Relaxed crystal structures

ZnSnP2 (R3m), relaxed in r2SCAN+rVV10:
{"group": "R3m", "cell": {"a": 3.987, "c": 19.517}, "sites": [["Zn", "3a", 0, 0, 0], ["Sn", "3a", 0, 0, 0.5166], ["P", "3a", 0, 0, 0.1261], ["P", "3a", 0, 0, 0.6423]]}

CdSnP2 (R3m), relaxed in r2SCAN+rVV10:
{"group": "R3m", "cell": {"a": 4.17, "c": 20.291}, "sites": [["Cd", "3a", 0, 0, 0], ["Sn", "3a", 0, 0, 0.5148], ["P", "3a", 0, 0, 0.1304], ["P", "3a", 0, 0, 0.6349]]}

ZnSnP2 (R-3m), relaxed in r2SCAN+rVV10:
{"group": "R-3m", "cell": {"a": 3.975, "c": 40.166}, "sites": [["Zn", "6c", 0, 0, 0.3644], ["Sn", "6c", 0, 0, 0.7687], ["P", "6c", 0, 0, 0.1295], ["P", "6c", 0, 0, 0.706]]}

ZnSnP2 (R-3m), relaxed in r2SCAN+rVV10:
{"group": "R-3m", "cell": {"a": 3.944, "c": 40.632}, "sites": [["Zn", "6c", 0, 0, 0.7926], ["Sn", "6c", 0, 0, 0.0368], ["P", "6c", 0, 0, 0.7321], ["P", "6c", 0, 0, 0.4732]]}

SnP (P-3m1), relaxed in r2SCAN+rVV10:
{"group": "P-3m1", "cell": {"a": 3.965, "c": 7.489}, "sites": [["Sn", "2c", 0, 0, 0.1901], ["P", "2d", "1/3", "2/3", 0.3395]]}

ZnSnP2 (R-3m), relaxed in r2SCAN+rVV10:
{"group": "R-3m", "cell": {"a": 3.991, "c": 77.717}, "sites": [["Zn", "6c", 0, 0, 0.3494], ["Zn", "6c", 0, 0, 0.0994], ["Sn", "6c", 0, 0, 0.7195], ["Sn", "6c", 0, 0, 0.47], ["P", "6c", 0, 0, 0.687], ["P", "6c", 0, 0, 0.0668], ["P", "6c", 0, 0, 0.4376], ["P", "6c", 0, 0, 0.8175]]}

ZnSnP2 (P-3m1), relaxed in r2SCAN+rVV10:
{"group": "P-3m1", "cell": {"a": 3.991, "c": 38.783}, "sites": [["Zn", "2d", "1/3", "2/3", 0.0324], ["Zn", "2c", 0, 0, 0.1984], ["Zn", "2d", "1/3", "2/3", 0.6338], ["Sn", "2d", "1/3", "2/3", 0.894], ["Sn", "2d", "1/3", "2/3", 0.2734], ["Sn", "2c", 0, 0, 0.442], ["P", "2d", "1/3", "2/3", 0.9592], ["P", "2c", 0, 0, 0.1339], ["P", "2d", "1/3", "2/3", 0.2094], ["P", "2d", "1/3", "2/3", 0.6981], ["P", "2c", 0, 0, 0.3778], ["P", "2d", "1/3", "2/3", 0.4706]]}

ZnSnP2 (P-3m1), relaxed in r2SCAN:
{"group": "P-3m1", "cell": {"a": 4.001, "c": 39.269}, "sites": [["Zn", "2d", "1/3", "2/3", 0.0326], ["Zn", "2c", 0, 0, 0.1973], ["Zn", "2d", "1/3", "2/3", 0.6361], ["Sn", "2d", "1/3", "2/3", 0.8947], ["Sn", "2d", "1/3", "2/3", 0.2716], ["Sn", "2c", 0, 0, 0.4395], ["P", "2d", "1/3", "2/3", 0.9593], ["P", "2c", 0, 0, 0.133], ["P", "2d", "1/3", "2/3", 0.2083], ["P", "2d", "1/3", "2/3", 0.7002], ["P", "2c", 0, 0, 0.3756], ["P", "2d", "1/3", "2/3", 0.4675]]}

ZnSnP2 (R-3m), relaxed in r2SCAN+rVV10:
{"group": "R-3m", "cell": {"a": 3.989, "c": 194.392}, "sites": [["Zn", "6c", 0, 0, 0.3398], ["Zn", "6c", 0, 0, 0.0395], ["Zn", "6c", 0, 0, 0.7396], ["Zn", "6c", 0, 0, 0.4397], ["Zn", "6c", 0, 0, 0.1399], ["Sn", "6c", 0, 0, 0.6878], ["Sn", "6c", 0, 0, 0.3878], ["Sn", "6c", 0, 0, 0.088], ["Sn", "6c", 0, 0, 0.7881], ["Sn", "6c", 0, 0, 0.4885], ["P", "6c", 0, 0, 0.6748], ["P", "6c", 0, 0, 0.0267], ["P", "6c", 0, 0, 0.3751], ["P", "6c", 0, 0, 0.7269], ["P", "6c", 0, 0, 0.0753], ["P", "6c", 0, 0, 0.427], ["P", "6c", 0, 0, 0.7755], ["P", "6c", 0, 0, 0.1272], ["P", "6c", 0, 0, 0.4757], ["P", "6c", 0, 0, 0.8275]]}

ZnGeP2 (R3m), relaxed in r2SCAN+rVV10:
{"group": "R3m", "cell": {"a": 3.84, "c": 18.682}, "sites": [["Zn", "3a", 0, 0, 0], ["Ge", "3a", 0, 0, 0.5149], ["P", "3a", 0, 0, 0.1292], ["P", "3a", 0, 0, 0.6355]]}

ZnSnP2 (P-3m1), relaxed in PBEsol:
{"group": "P-3m1", "cell": {"a": 3.986, "c": 38.374}, "sites": [["Zn", "2d", "1/3", "2/3", 0.0323], ["Zn", "2c", 0, 0, 0.1996], ["Zn", "2d", "1/3", "2/3", 0.6314], ["Sn", "2d", "1/3", "2/3", 0.8934], ["Sn", "2d", "1/3", "2/3", 0.2752], ["Sn", "2c", 0, 0, 0.445], ["P", "2d", "1/3", "2/3", 0.9594], ["P", "2c", 0, 0, 0.1352], ["P", "2d", "1/3", "2/3", 0.2104], ["P", "2d", "1/3", "2/3", 0.6957], ["P", "2c", 0, 0, 0.3801], ["P", "2d", "1/3", "2/3", 0.4747]]}
